Relaxed crystal structures

TlMnCl3 (Pm-3m), relaxed in PBE:
{"group": "Pm-3m", "cell": {"a": 5.038}, "sites": [["Tl", "1b", 0.5, 0.5, 0.5], ["Mn", "1a", 0, 0, 0], ["Cl", "3d", 0.5, 0, 0]]}

Ca2MnAsCl3 (P4/mmm), relaxed in PBE:
{"group": "P4/mmm", "cell": {"a": 5.813, "c": 5.319}, "sites": [["As", "1a", 0, 0, 0], ["Mn", "1b", 0, 0, 0.5], ["Ca", "2f", 0, 0.5, 0], ["Cl", "1c", 0.5, 0.5, 0], ["Cl", "2e", 0, 0.5, 0.5]]}

KMnAs (P4/nmm), relaxed in PBE:
{"group": "P4/nmm", "origin": 2, "cell": {"a": 4.276, "c": 8.11}, "sites": [["Mn", "2a", 0.75, 0.25, 0], ["As", "2c", 0.25, 0.25, 0.1741], ["K", "2c", 0.25, 0.25, 0.6554]]}

K4MnAsCl3 (P4/nmm), relaxed in PBE:
{"group": "P4/nmm", "origin": 2, "cell": {"a": 4.421, "c": 27.692}, "sites": [["Mn", "2a", 0.75, 0.25, 0], ["As", "2c", 0.25, 0.25, 0.0493], ["K", "2c", 0.25, 0.25, 0.9031], ["Cl", "2c", 0.25, 0.25, 0.7886], ["K", "2c", 0.25, 0.25, 0.2086], ["Cl", "2c", 0.25, 0.25, 0.3255], ["K", "2c", 0.25, 0.25, 0.6736], ["Cl", "2c", 0.25, 0.25, 0.5579], ["K", "2c", 0.25, 0.25, 0.4419]]}

Na4MnAsCl3 (P4/nmm), relaxed in PBE:
{"group": "P4/nmm", "origin": 2, "cell": {"a": 4.06, "c": 24.458}, "sites": [["Mn", "2a", 0.75, 0.25, 0], ["As", "2c", 0.25, 0.25, 0.0616], ["Na", "2c", 0.25, 0.25, 0.8995], ["Cl", "2c", 0.25, 0.25, 0.7886], ["Na", "2c", 0.25, 0.25, 0.2071], ["Cl", "2c", 0.25, 0.25, 0.3255], ["Na", "2c", 0.25, 0.25, 0.6733], ["Cl", "2c", 0.25, 0.25, 0.5578], ["Na", "2c", 0.25, 0.25, 0.4417]]}

K4MnSbCl3 (P4/nmm), relaxed in PBE:
{"group": "P4/nmm", "origin": 2, "cell": {"a": 4.54, "c": 27.865}, "sites": [["Mn", "2a", 0.75, 0.25, 0], ["Sb", "2c", 0.25, 0.25, 0.0563], ["K", "2c", 0.25, 0.25, 0.8969], ["Cl", "2c", 0.25, 0.25, 0.7841], ["K", "2c", 0.25, 0.25, 0.213], ["Cl", "2c", 0.25, 0.25, 0.3282], ["K", "2c", 0.25, 0.25, 0.6709], ["Cl", "2c", 0.25, 0.25, 0.5569], ["K", "2c", 0.25, 0.25, 0.4427]]}

K4MnAsCl3 (P4/nmm), relaxed in PBE:
{"group": "P4/nmm", "origin": 2, "cell": {"a": 4.367, "c": 28.34}, "sites": [["Mn", "2a", 0.75, 0.25, 0], ["As", "2c", 0.25, 0.25, 0.0398], ["K", "2c", 0.25, 0.25, 0.9043], ["Cl", "2c", 0.25, 0.25, 0.7876], ["K", "2c", 0.25, 0.25, 0.2159], ["Cl", "2c", 0.25, 0.25, 0.3288], ["K", "2c", 0.25, 0.25, 0.6712], ["Cl", "2c", 0.25, 0.25, 0.5572], ["K", "2c", 0.25, 0.25, 0.4431]]}
